Relaxed point defects in SnV2O7 (Pa-3)

Each is one defect in a periodic cell, named by the atoms that it adds and removes. Nearby atoms may have rearranged, and its site needn't be the most stable one. Unless it was free, the lattice is the bulk crystal's, which may come from another functional.

O in place of one Sn atom (O57Sn7V16, charge +3, atomic moments summing to 2.5 μB), loosely relaxed in r2SCAN:
80
Lattice="8.7705 8.7705 0 8.7705 0 -8.7705 0 8.7705 -8.7705" pbc="T T T"
O 12.384 12.566 -15.713
O 14.146 16.805 -14.803
V 9.889 7.806 -14.089
V 12.264 12.206 -14.054
O 9.451 6.184 -13.931
O 12.946 10.692 -13.675
O 11.422 8.234 -13.54
O 8.617 8.891 -13.539
O 10.647 12.327 -13.544
O 13.172 13.419 -13.156
Sn 4.369 8.77 -13.135
Sn 8.825 13.141 -13.139
O 6.082 9.752 -12.625
O 15.822 14.076 -12.617
V 7.742 9.799 -12.262
O 8.32 11.392 -12.234
O 4.984 7.137 -12.093
V 14.233 14.277 -12.049
O 3.331 9.341 -11.451
O 9.477 14.018 -11.422
O 9.578 4.862 -11.346
O 12.607 9.264 -11.229
O 8.069 9.061 -10.782
O 14.058 13.628 -10.48
V 2.952 9.815 -9.893
V 9.755 14.322 -9.791
V 9.684 5.258 -9.714
V 12.175 9.763 -9.686
O 3.504 11.37 -9.607
O 9.774 16.048 -9.535
O 9.002 6.767 -9.404
O 10.564 9.382 -9.399
O 12.593 11.383 -9.435
O 11.335 13.96 -9.36
O 11.291 5.216 -9.169
Sn 8.662 8.754 -8.869
O 8.738 3.932 -8.825
O 8.582 13.472 -8.784
Sn 4.345 4.467 -8.731
O 3.817 8.796 -8.749
O 13.208 8.795 -8.53
O 6.696 8.314 -8.441
O 6.095 12.234 -8.29
O 16.048 7.868 -8.218
O 8.366 10.676 -8.219
O 7.947 0.282 -8.137
O 13.837 6.132 -7.994
O 4.836 6.303 -7.991
O 6.134 3.766 -7.949
O 7.094 1.301 -7.787
V 5.153 7.957 -7.838
V 7.735 12.206 -7.848
V 7.668 3.194 -7.713
V 14.206 7.719 -7.664
O 9.521 8.242 -7.097
O 3.47 3.941 -6.986
O 1.462 8.111 -6.999
O 8.151 3.524 -6.161
O 5.127 8.404 -6.196
O 7.936 12.602 -6.202
V 9.861 7.682 -5.542
O 3.804 1.656 -5.384
V 3.317 3.291 -5.429
O 9.254 6.105 -5.351
O 11.502 7.78 -5.113
O 1.722 3.449 -4.881
O 9.015 8.838 -4.474
O 4.356 4.222 -4.363
Sn 8.767 13.169 -4.428
Sn 4.621 8.813 -4.277
O 6.968 5.074 -3.933
O 4.887 6.898 -3.684
O 8.182 11.365 -3.576
V 5.371 5.297 -3.408
O 6.487 9.213 -3.437
V 8.094 9.725 -3.311
O 5.13 4.873 -1.776
O 8.905 9.308 -1.703
O 1.102 1.317 -1.092
Sn 4.321 4.318 -0.004

V in place of one O atom (O55Sn8V17, charge +5), loosely relaxed in r2SCAN:
80
Lattice="8.7705 8.7705 0 8.7705 0 -8.7705 0 8.7705 -8.7705" pbc="T T T"
Sn 17.496 17.502 -17.505
O 13.692 14.735 -16.464
O 12.055 12.459 -15.858
O 9.459 8.416 -15.639
O 14.194 16.898 -14.758
V 9.726 7.718 -14.11
V 12.272 12.336 -14.052
O 10.622 13.099 -14.024
O 11.238 8.16 -13.503
O 12.337 10.777 -13.539
O 13.454 13.339 -13.366
Sn 13.101 8.802 -13.082
Sn 4.496 8.882 -13.113
O 8.482 8.3 -12.962
Sn 8.676 12.89 -13.03
O 7.214 5.363 -12.471
O 6.186 9.839 -12.506
O 8.757 11.045 -12.463
O 13.788 15.894 -12.164
V 7.803 9.628 -12.073
V 14.348 14.304 -12.071
O 9.423 14.143 -11.715
O 9.867 4.905 -11.42
O 12.512 9.205 -11.184
O 13.989 13.603 -10.578
O 7.892 9.359 -10.418
V 3.228 9.96 -9.883
V 9.672 14.179 -9.947
V 9.831 5.439 -9.847
O 9.067 6.898 -9.631
V 12.197 9.678 -9.586
O 11.254 13.719 -9.634
O 9.469 15.771 -9.482
O 1.642 9.729 -9.285
O 12.691 11.285 -9.332
O 10.558 9.384 -9.191
O 8.597 13.119 -9.046
O 4.366 9.047 -8.925
Sn 4.513 13.175 -8.863
O 11.247 5.303 -8.785
Sn 13.03 13.233 -8.789
O 9.084 4.18 -8.692
Sn 8.702 8.763 -8.67
O 13.155 8.62 -8.531
O 15.79 7.75 -8.251
O 6.086 12.095 -8.24
O 6.183 3.971 -8.078
O 4.65 6.367 -8.131
O 6.902 8.02 -8.107
O 7.818 1.729 -7.997
V 7.692 3.362 -7.804
V 5.22 7.937 -7.819
O 8.368 10.553 -7.774
V 7.741 12.129 -7.798
V 14.235 7.607 -7.601
V 10.336 4.321 -7.189
O 3.49 4.043 -6.966
O 9.51 7.874 -6.918
O 8.563 3.975 -6.334
O 4.867 8.483 -6.248
O 7.883 12.785 -6.249
O 3.968 1.762 -5.408
V 3.3 3.323 -5.445
O 0.808 6.033 -5.339
V 9.859 7.75 -5.292
O 11.472 7.958 -5.017
O 10.437 12.039 -4.997
Sn 8.832 13.14 -4.464
O 8.855 8.73 -4.344
O 4.124 4.34 -4.231
O 6.865 4.878 -4.181
O 6.16 9.642 -3.967
O 5.027 6.951 -3.838
V 5.334 5.341 -3.493
O 8.224 11.421 -3.514
V 7.724 9.819 -3.352
O 3.399 0.683 -2.729
O 5.255 5.129 -1.801
O 7.867 9.262 -1.769
O 3.603 2.866 -0.979

V in place of one O atom (O55Sn8V17, charge +4, atomic moments summing to 2.6 μB), loosely relaxed in r2SCAN:
80
Lattice="8.7705 8.7705 0 8.7705 0 -8.7705 0 8.7705 -8.7705" pbc="T T T"
Sn 17.501 17.522 -17.512
O 13.734 14.729 -16.464
O 12.106 12.478 -15.858
O 9.477 8.438 -15.64
O 14.216 16.903 -14.764
V 9.72 7.722 -14.118
V 12.241 12.352 -14.064
O 10.634 13.125 -13.925
O 12.345 10.776 -13.598
O 11.242 8.129 -13.501
O 13.445 13.319 -13.358
Sn 4.462 8.837 -13.12
Sn 13.102 8.81 -13.096
O 8.48 8.331 -12.985
Sn 8.693 12.933 -13.032
O 7.213 5.358 -12.46
O 6.151 9.799 -12.492
O 8.691 11.076 -12.486
V 7.779 9.644 -12.081
V 14.345 14.277 -12.065
O 13.805 15.87 -12.142
O 9.37 14.051 -11.576
O 9.894 4.901 -11.47
O 3.388 9.429 -11.486
O 12.502 9.214 -11.201
O 13.996 13.574 -10.568
O 7.906 9.358 -10.428
V 9.844 5.429 -9.896
V 3.231 9.96 -9.883
V 9.671 14.162 -9.859
O 9.101 6.905 -9.727
V 12.205 9.671 -9.595
O 11.259 13.694 -9.576
O 9.488 15.771 -9.422
O 1.644 9.757 -9.272
O 12.726 11.268 -9.325
O 10.563 9.415 -9.215
O 11.283 5.329 -8.853
O 4.365 9.045 -8.918
O 8.601 13.119 -8.933
O 9.015 4.215 -8.791
Sn 4.505 13.165 -8.849
Sn 13.045 13.214 -8.778
Sn 8.72 8.727 -8.687
O 13.143 8.592 -8.544
O 6.08 12.067 -8.253
O 15.801 7.773 -8.244
O 6.889 7.999 -8.157
O 4.647 6.354 -8.138
O 7.858 1.765 -7.99
O 6.184 3.952 -8.049
V 7.722 3.404 -7.817
V 5.222 7.924 -7.83
O 8.358 10.514 -7.773
V 7.72 12.084 -7.764
V 14.245 7.606 -7.603
V 10.355 4.467 -7.201
O 3.516 4.03 -6.951
O 9.518 7.783 -7.042
O 8.546 3.997 -6.332
O 4.885 8.463 -6.251
O 7.828 12.719 -6.201
O 3.958 1.755 -5.384
V 3.308 3.318 -5.43
O 0.751 6.038 -5.36
V 9.881 7.916 -5.375
O 11.527 7.903 -5.016
O 10.436 12.047 -5.013
Sn 8.821 13.126 -4.466
O 8.783 8.79 -4.355
O 4.135 4.332 -4.215
O 6.873 4.91 -4.17
O 6.13 9.674 -3.951
O 5.005 6.953 -3.818
V 5.341 5.346 -3.479
O 8.211 11.441 -3.478
V 7.708 9.829 -3.345
O 5.261 5.123 -1.788
O 7.856 9.264 -1.757
O 3.625 2.859 -1.011

Sn in place of one O atom (O55Sn9V16, charge +2), loosely relaxed in r2SCAN:
80
Lattice="8.7705 8.7705 0 8.7705 0 -8.7705 0 8.7705 -8.7705" pbc="T T T"
O 12.209 12.572 -15.888
O 9.719 8.374 -15.772
O 9.112 6.179 -14.159
V 9.757 7.753 -14.191
V 12.309 12.081 -14.164
O 12.337 10.42 -13.991
O 10.841 12.803 -13.696
O 11.353 7.77 -13.606
O 13.594 12.879 -13.313
O 8.776 8.814 -13.168
Sn 13.087 8.721 -13.103
Sn 13.158 17.502 -13.122
O 8.236 11.541 -12.728
O 6.175 9.59 -12.563
O 13.664 15.626 -12.504
O 7.152 5.244 -12.272
V 7.811 9.957 -12.231
V 14.241 14.081 -12.132
O 9.902 5.09 -11.672
O 12.25 9.4 -11.36
O 3.537 9.082 -11.324
O 9.408 13.562 -11.174
O 8.165 9.653 -10.582
O 13.777 13.619 -10.58
V 9.88 5.457 -10.039
V 3.264 9.826 -9.823
V 12.202 9.704 -9.695
O 9.25 6.985 -9.649
V 9.668 14.131 -9.604
O 9.349 15.798 -9.566
O 11.45 5.29 -9.299
O 12.735 11.278 -9.35
O 8.913 4.232 -9.207
O 10.65 9.413 -9.061
O 11.255 13.796 -9.121
O 13.306 8.547 -8.924
Sn 4.511 13.065 -8.897
Sn 8.731 8.814 -8.797
Sn 8.739 0.008 -8.736
Sn 4.369 4.402 -8.698
O 4.198 8.986 -8.596
O 8.544 13.267 -8.525
O 6.873 8.113 -8.398
O 6.302 3.906 -8.162
O 6.049 11.973 -8.206
O 4.797 6.298 -8.062
O 15.851 7.81 -8.057
O 8.102 1.802 -7.936
V 7.908 3.472 -7.941
O 13.712 5.984 -7.836
V 5.307 7.877 -7.763
O 8.389 10.534 -7.767
V 14.204 7.628 -7.73
V 7.651 12.058 -7.624
Sn 10.644 5.308 -6.965
O 9.242 7.946 -6.882
O 3.827 3.864 -6.829
O 8.669 4.193 -6.541
O 13.838 8.24 -6.193
O 5.221 8.225 -6.1
O 7.59 12.554 -6
V 3.299 3.357 -5.313
V 9.618 7.665 -5.259
O 10.384 12.293 -5.222
O 3.721 1.736 -5.042
O 11.251 7.839 -4.919
Sn 8.736 13.165 -4.456
Sn 8.776 4.743 -4.356
O 6.765 5.182 -4.23
O 8.626 8.589 -4.202
O 4.052 4.408 -4.1
O 6.057 9.729 -3.86
O 8.319 11.36 -3.494
V 5.323 5.394 -3.374
O 4.894 7.034 -3.395
V 7.647 9.818 -3.283
O 5.516 4.909 -1.748
O 7.721 9.311 -1.673
O 3.743 2.695 -1.083
O 1.62 0.976 -0.655

Sn in place of one O atom (O55Sn9V16, charge +4), loosely relaxed in r2SCAN:
80
Lattice="8.7705 8.7705 0 8.7705 0 -8.7705 0 8.7705 -8.7705" pbc="T T T"
O 11.95 12.749 -15.768
O 9.307 8.498 -15.57
O 9.383 6.067 -14.143
V 9.692 7.727 -14.105
V 12.223 12.217 -14.037
O 12.51 10.591 -13.896
O 11.298 8.01 -13.657
O 10.728 12.753 -13.41
O 13.489 13.147 -13.332
Sn 4.447 8.804 -13.14
Sn 8.707 12.899 -12.889
O 8.636 8.376 -12.816
O 6.18 9.77 -12.732
O 7.196 5.28 -12.384
O 13.78 15.798 -12.302
O 8.582 11.101 -12.182
V 14.306 14.2 -12.105
V 7.706 9.623 -12.039
O 9.809 4.871 -11.477
O 9.317 14.105 -11.456
O 3.537 9.354 -11.417
O 12.41 9.31 -11.34
O 13.929 13.599 -10.575
O 7.52 9.305 -10.39
V 9.849 5.566 -9.967
O 9.266 7.127 -9.865
V 3.365 9.851 -9.796
V 12.097 9.756 -9.736
V 9.628 14.125 -9.74
O 10.402 9.739 -9.48
O 12.782 11.271 -9.392
O 11.219 13.666 -9.424
O 1.824 9.477 -9.207
O 9.373 15.689 -9.209
O 11.356 5.487 -9.055
O 8.499 13.05 -8.907
Sn 8.694 8.873 -8.817
O 4.602 9.025 -8.843
Sn 13.086 13.187 -8.768
Sn 8.739 0.011 -8.734
O 8.948 4.645 -8.661
O 12.861 8.559 -8.675
O 15.64 8.081 -8.367
O 8.171 1.95 -8.16
O 4.775 6.308 -8.16
O 5.938 12.046 -8.135
O 6.253 3.896 -8.012
O 7.126 7.829 -8.047
V 7.841 3.524 -7.753
O 13.758 6.032 -7.825
V 5.418 7.834 -7.805
V 14.108 7.712 -7.749
O 8.224 10.509 -7.732
V 7.595 12.086 -7.72
O 9.887 8.268 -7.191
Sn 10.352 5.291 -6.975
O 3.646 3.97 -6.93
O 8.599 4.007 -6.18
O 5.096 8.268 -6.2
O 7.728 12.737 -6.169
O 14.008 8.181 -6.132
V 9.893 7.795 -5.596
V 3.312 3.301 -5.416
O 3.781 1.674 -5.341
O 10.425 12.165 -5.104
O 11.415 7.87 -4.97
O 8.713 8.533 -4.612
Sn 8.778 13.117 -4.478
Sn 4.351 8.716 -4.37
O 4.178 4.237 -4.184
O 6.901 4.957 -4.13
O 6.174 9.505 -3.87
O 4.91 6.89 -3.654
O 8.277 11.281 -3.677
V 7.795 9.681 -3.458
V 5.353 5.285 -3.421
O 8.115 9.178 -1.881
O 5.318 4.933 -1.76
O 3.564 2.781 -0.895
Sn 4.412 4.38 -0.044

Sn in place of one O atom (O55Sn9V16, charge -2), loosely relaxed in r2SCAN:
80
Lattice="8.7705 8.7705 0 8.7705 0 -8.7705 0 8.7705 -8.7705" pbc="T T T"
Sn 8.78 8.778 -17.536
O 11.923 12.356 -16.183
O 9.71 8.256 -15.789
V 11.728 11.733 -14.591
O 12.423 10.183 -14.362
V 9.805 7.736 -14.176
O 9.347 6.106 -14.145
O 10.171 11.962 -13.915
O 11.403 7.765 -13.623
O 8.771 8.777 -13.154
Sn 13.111 13.21 -13.179
O 6.139 9.79 -12.695
O 7.341 5.54 -12.413
V 7.732 9.814 -12.13
O 8.187 11.444 -12.147
O 5.147 7.38 -11.941
V 14.564 14.577 -11.734
O 9.789 4.86 -11.414
O 3.367 9.346 -11.447
O 12.286 9.376 -11.445
O 9.692 13.684 -11.449
O 7.823 9.284 -10.52
O 5.592 5.173 -10.148
V 9.802 5.41 -9.81
V 3.364 9.808 -9.815
V 12.144 9.811 -9.808
O 3.933 11.403 -9.82
V 9.809 14.163 -9.815
O 9.261 7.017 -9.726
O 12.634 11.439 -9.685
O 9.357 15.799 -9.66
O 11.438 5.401 -9.361
O 11.431 14.001 -9.357
O 1.759 9.72 -9.271
O 10.513 9.654 -9.335
O 8.77 4.385 -8.769
O 4.385 8.774 -8.771
Sn 8.757 8.757 -8.776
O 13.154 8.761 -8.776
O 8.762 13.151 -8.782
Sn 4.421 4.394 -8.73
O 7.01 7.815 -8.271
O 6.101 3.372 -8.189
O 15.796 7.876 -8.209
O 6.098 12.3 -8.182
O 8.181 10.507 -7.886
O 8.271 1.75 -7.821
O 13.672 6.091 -7.844
V 7.734 3.358 -7.733
O 4.832 6.138 -7.734
V 5.403 7.732 -7.73
V 14.165 7.72 -7.735
V 7.725 12.144 -7.737
O 3.454 3.848 -7.028
O 9.663 8.187 -7.041
O 7.738 3.908 -6.128
O 5.399 8.188 -6.097
O 14.023 8.168 -6.102
O 7.862 12.628 -6.107
V 3.367 3.357 -5.412
V 9.817 7.725 -5.401
O 3.859 1.741 -5.324
O 9.38 6.09 -5.261
O 1.753 3.445 -4.914
O 11.45 7.834 -4.916
Sn 4.392 0.034 -4.358
Sn 0.044 4.403 -4.38
O 4.389 4.387 -4.385
Sn 8.725 4.36 -4.397
Sn 4.383 8.738 -4.413
O 8.773 8.756 -4.385
O 7.024 5.332 -3.856
O 6.101 9.695 -3.857
O 8.184 11.43 -3.524
V 5.409 5.417 -3.356
O 4.911 7.031 -3.444
V 7.735 9.8 -3.377
O 5.318 4.925 -1.739
O 7.883 9.345 -1.735
Sn 4.342 4.372 -0.043

Sn in place of one O atom (O55Sn9V16, charge +3, atomic moments summing to 0.8 μB), loosely relaxed in r2SCAN:
80
Lattice="8.7705 8.7705 0 8.7705 0 -8.7705 0 8.7705 -8.7705" pbc="T T T"
O 15.883 16.473 -16.826
O 9.737 8.29 -15.786
O 12.398 12.717 -15.771
V 9.848 7.569 -14.254
V 12.204 12.161 -14.104
O 12.237 10.501 -13.946
O 10.698 12.868 -13.689
O 11.397 7.778 -13.598
O 8.639 8.307 -13.179
Sn 4.369 8.76 -13.108
Sn 13.092 8.791 -13.134
Sn 8.73 12.921 -13.133
O 13.427 12.911 -13.135
O 8.427 11.045 -12.69
O 14.741 9.857 -12.571
O 15.88 14.148 -12.57
O 6.156 9.426 -12.446
O 13.539 15.644 -12.398
V 7.826 9.511 -12.214
O 16.911 11.543 -12.075
V 14.254 14.138 -12.097
O 9.768 5.111 -11.541
O 3.372 9.206 -11.414
O 9.39 13.753 -11.446
O 12.255 9.258 -11.322
O 8.194 9.275 -10.59
O 14.062 13.66 -10.485
O 16.366 9.417 -10.305
V 9.724 5.291 -9.878
V 3.204 9.803 -9.839
O 3.828 11.391 -9.786
V 9.736 14.245 -9.829
V 12.171 9.733 -9.702
O 9.338 15.88 -9.659
O 12.541 11.374 -9.522
O 11.366 13.999 -9.467
O 9.219 6.823 -9.399
O 8.677 4.096 -9.141
O 11.331 5.11 -9.138
O 10.666 9.293 -9.039
Sn 4.513 13.041 -8.934
O 13.427 8.821 -8.8
Sn 8.725 0.041 -8.704
Sn 4.325 4.42 -8.732
Sn 8.716 8.722 -8.732
O 4.115 8.795 -8.742
O 8.785 13.28 -8.692
O 6.821 8.069 -8.402
O 6.208 12.225 -8.316
O 6.119 3.665 -8.043
O 8.394 10.569 -7.964
O 13.438 6.139 -7.934
O 4.797 6.217 -7.886
V 7.759 3.396 -7.776
V 5.261 7.842 -7.772
O 8.071 1.739 -7.72
V 14.238 7.724 -7.729
V 7.812 12.138 -7.749
Sn 11.38 5.94 -7.096
O 3.42 3.874 -6.985
O 9.187 8.081 -6.844
O 8.336 4.176 -6.341
O 5.168 8.415 -6.177
O 13.947 8.176 -6.14
O 7.82 12.513 -6.101
O 0.681 5.922 -5.541
V 3.316 3.347 -5.38
O 4.003 1.804 -5.192
V 9.653 8.143 -5.223
O 11.335 8.046 -5.02
O 1.698 3.301 -4.866
O 4.215 4.511 -4.365
Sn 8.78 13.131 -4.425
O 6.975 5.056 -4.084
O 8.62 8.906 -4.065
O 5.142 7.079 -3.644
V 5.415 5.427 -3.481
V 7.524 9.978 -3.133
O 5.296 5.038 -1.824
O 1.569 1.055 -0.615
